Relaxed structures: R-3m Bi(01-12) on R-3 ZnPtF6(01-12)

5 cells of Bi(01-12) on 4 of ZnPtF6(01-12), with [01-1-1] along [2-1-10]; the film is strained by +1.9% and −4.8% in the plane and +0.5% along its normal. The learned potential PET-MAD placed the film on the substrate, for up to three pairs of terminations. DFT then relaxed up to 6 Å on each side of the interface, with the rest of the substrate held and the rest of the film rigid, and the same atoms of each slab alone.

The interface (Bi40F120Pt20Zn20), relaxed in r2SCAN+rVV10:
200
Lattice="4.8846 0 0 0 21.5409 0 0 0 43.2" pbc="T T F"
F 3.167 4.907 6.643
F 3.167 10.292 6.643
F 3.167 15.677 6.643
F 3.167 21.062 6.643
F 0.874 0.302 7.815
F 1.583 2.999 7.795
F 0.874 5.687 7.815
F 1.583 8.384 7.795
F 0.874 11.072 7.815
F 1.583 13.769 7.795
F 0.874 16.457 7.815
F 1.583 19.155 7.795
Pt 2.44 4.661 8.369
Pt 2.44 10.046 8.369
Pt 2.44 15.432 8.369
Pt 2.44 20.817 8.369
Zn 0.079 1.945 8.554
Zn 0.079 7.33 8.554
Zn 0.079 12.716 8.554
Zn 0.079 18.101 8.554
F 3.281 0.951 8.923
F 4.012 3.636 8.899
F 3.281 6.336 8.923
F 4.012 9.021 8.899
F 3.281 11.722 8.923
F 4.012 14.407 8.899
F 3.281 17.107 8.923
F 4.012 19.792 8.899
F 1.676 4.379 10.19
F 1.676 9.764 10.19
F 1.676 15.149 10.19
F 1.676 20.534 10.19
F 0.845 1.685 10.341
F 0.845 7.071 10.341
F 0.845 12.456 10.341
F 0.845 17.841 10.341
F 3.326 2.418 11.465
F 4.087 5.148 11.483
F 3.326 7.803 11.465
F 4.087 10.534 11.483
F 3.326 13.188 11.465
F 4.087 15.919 11.483
F 3.326 18.574 11.465
F 4.087 21.304 11.483
Zn 2.434 4.13 12.04
Zn 2.434 9.515 12.04
Zn 2.434 14.901 12.04
Zn 2.434 20.286 12.04
Pt 0.007 1.435 12.083
Pt 0.007 6.82 12.083
Pt 0.007 12.205 12.083
Pt 0.007 17.59 12.083
F 0.797 3.119 12.643
F 0.797 8.504 12.643
F 0.797 13.889 12.643
F 0.797 19.274 12.643
F 1.589 0.464 12.658
F 1.589 5.849 12.658
F 1.589 11.234 12.658
F 1.589 16.619 12.658
F 4.093 1.187 13.835
F 4.093 6.572 13.835
F 4.093 11.957 13.835
F 4.093 17.343 13.835
F 3.234 3.893 13.902
F 3.234 9.278 13.902
F 3.234 14.663 13.902
F 3.234 20.048 13.902
F 1.645 1.961 15.094
F 0.853 4.616 15.079
F 1.645 7.346 15.094
F 0.853 10.001 15.079
F 1.645 12.731 15.094
F 0.853 15.386 15.079
F 1.645 18.116 15.094
F 0.853 20.772 15.079
Zn 0 0.955 15.67
Pt 2.442 3.647 15.67
Zn 0 6.34 15.67
Pt 2.442 9.033 15.67
Zn 0 11.725 15.67
Pt 2.442 14.418 15.67
Zn 0 17.11 15.67
Pt 2.442 19.803 15.67
F 3.24 5.334 16.247
F 3.24 10.719 16.247
F 3.24 16.104 16.247
F 3.24 21.489 16.247
F 4.031 2.679 16.262
F 4.031 8.064 16.262
F 4.031 13.449 16.262
F 4.031 18.834 16.262
F 1.651 3.402 17.438
F 1.651 8.787 17.438
F 1.651 14.172 17.438
F 1.651 19.558 17.438
F 0.791 0.723 17.506
F 0.791 6.108 17.506
F 0.791 11.493 17.506
F 0.791 16.878 17.506
F 3.296 1.446 18.683
F 4.087 4.176 18.698
F 3.296 6.831 18.683
F 4.087 9.561 18.698
F 3.296 12.216 18.683
F 4.087 14.947 18.698
F 3.296 17.602 18.683
F 4.087 20.332 18.698
Pt 4.878 0.471 19.255
Zn 2.451 3.16 19.299
Pt 4.878 5.857 19.256
Zn 2.453 8.545 19.303
Pt 4.879 11.242 19.255
Zn 2.457 13.929 19.31
Pt 4.878 16.626 19.255
Zn 2.455 19.315 19.307
F 0.805 2.138 19.849
F 1.559 4.87 19.865
F 0.805 7.525 19.85
F 1.558 10.255 19.867
F 0.809 12.907 19.853
F 1.556 15.636 19.868
F 0.809 18.291 19.851
F 1.557 21.023 19.866
F 4.042 0.213 20.993
F 4.046 5.601 20.995
F 4.047 10.987 20.996
F 4.046 16.368 20.994
F 3.244 2.903 21.141
F 3.254 8.291 21.144
F 3.256 13.672 21.155
F 3.252 19.066 21.151
F 1.673 0.88 22.39
F 0.922 3.624 22.437
F 1.68 6.273 22.404
F 0.943 9.009 22.441
F 1.706 11.657 22.426
F 1.702 17.036 22.397
F 0.959 14.389 22.473
F 0.942 19.772 22.471
Zn 4.88 5.307 22.739
Zn 0.016 10.693 22.727
Zn 0.018 16.069 22.722
Zn 4.879 21.45 22.733
Pt 2.531 2.583 22.951
Pt 2.552 7.969 22.962
Pt 2.576 13.356 22.986
Pt 2.559 18.734 22.974
F 4.119 1.526 23.56
F 3.422 4.256 23.608
F 4.135 6.911 23.588
F 3.451 9.642 23.61
F 4.167 12.294 23.589
F 3.471 15.032 23.637
F 4.157 17.678 23.568
F 3.449 20.403 23.641
F 1.808 2.299 24.72
F 1.842 7.69 24.735
F 1.869 18.436 24.747
F 1.894 13.076 24.765
Bi 4.778 4.791 26.622
Bi 4.758 0.502 26.662
Bi 4.747 9.091 26.693
Bi 4.729 13.407 26.764
Bi 4.731 17.731 26.751
Bi 2.704 6.927 27.145
Bi 2.677 11.241 27.097
Bi 2.665 15.57 27.064
Bi 2.685 19.899 27.123
Bi 2.705 2.654 27.162
Bi 0.193 4.79 29.725
Bi 0.193 0.504 29.756
Bi 0.188 9.084 29.771
Bi 0.189 13.407 29.835
Bi 0.19 17.734 29.826
Bi 2.289 15.571 30.131
Bi 2.288 2.651 30.222
Bi 2.287 6.932 30.205
Bi 2.285 11.238 30.155
Bi 2.289 19.896 30.181
Bi 4.831 0.49 33.415
Bi 4.831 4.798 33.415
Bi 4.831 9.106 33.415
Bi 4.831 13.414 33.415
Bi 4.831 17.723 33.415
Bi 2.7 2.645 33.509
Bi 2.7 6.953 33.509
Bi 2.7 11.262 33.509
Bi 2.7 15.57 33.509
Bi 2.7 19.878 33.509
Bi 0.23 0.496 36.47
Bi 0.23 4.804 36.47
Bi 0.23 9.112 36.47
Bi 0.23 13.42 36.47
Bi 0.23 17.728 36.47
Bi 2.31 2.65 36.615
Bi 2.31 6.958 36.615
Bi 2.31 11.267 36.615
Bi 2.31 15.575 36.615
Bi 2.31 19.883 36.615

The strained slab of R-3m Bi(01-12) alone (Bi40), relaxed in r2SCAN+rVV10:
40
Lattice="4.8846 0 0 0 21.5409 0 0 0 23.04" pbc="T T F"
Bi 4.668 0.485 6.643
Bi 4.668 4.793 6.643
Bi 4.668 9.101 6.643
Bi 4.668 13.41 6.643
Bi 4.668 17.718 6.643
Bi 2.601 2.639 6.891
Bi 2.601 6.947 6.891
Bi 2.601 11.256 6.891
Bi 2.601 15.564 6.891
Bi 2.601 19.872 6.891
Bi 0.125 0.485 9.732
Bi 0.125 4.793 9.732
Bi 0.125 9.102 9.732
Bi 0.125 13.41 9.732
Bi 0.125 17.718 9.732
Bi 2.233 2.639 9.954
Bi 2.233 6.948 9.954
Bi 2.233 11.256 9.954
Bi 2.233 15.564 9.954
Bi 2.233 19.872 9.954
Bi 4.7 0.496 13.195
Bi 4.7 4.805 13.195
Bi 4.7 9.113 13.195
Bi 4.7 13.421 13.195
Bi 4.7 17.729 13.195
Bi 2.569 2.652 13.288
Bi 2.569 6.96 13.288
Bi 2.569 11.268 13.288
Bi 2.569 15.576 13.288
Bi 2.569 19.885 13.288
Bi 0.099 0.502 16.25
Bi 0.099 4.81 16.25
Bi 0.099 9.118 16.25
Bi 0.099 13.427 16.25
Bi 0.099 17.735 16.25
Bi 2.179 2.657 16.395
Bi 2.179 6.965 16.395
Bi 2.179 11.273 16.395
Bi 2.179 15.581 16.395
Bi 2.179 19.889 16.395
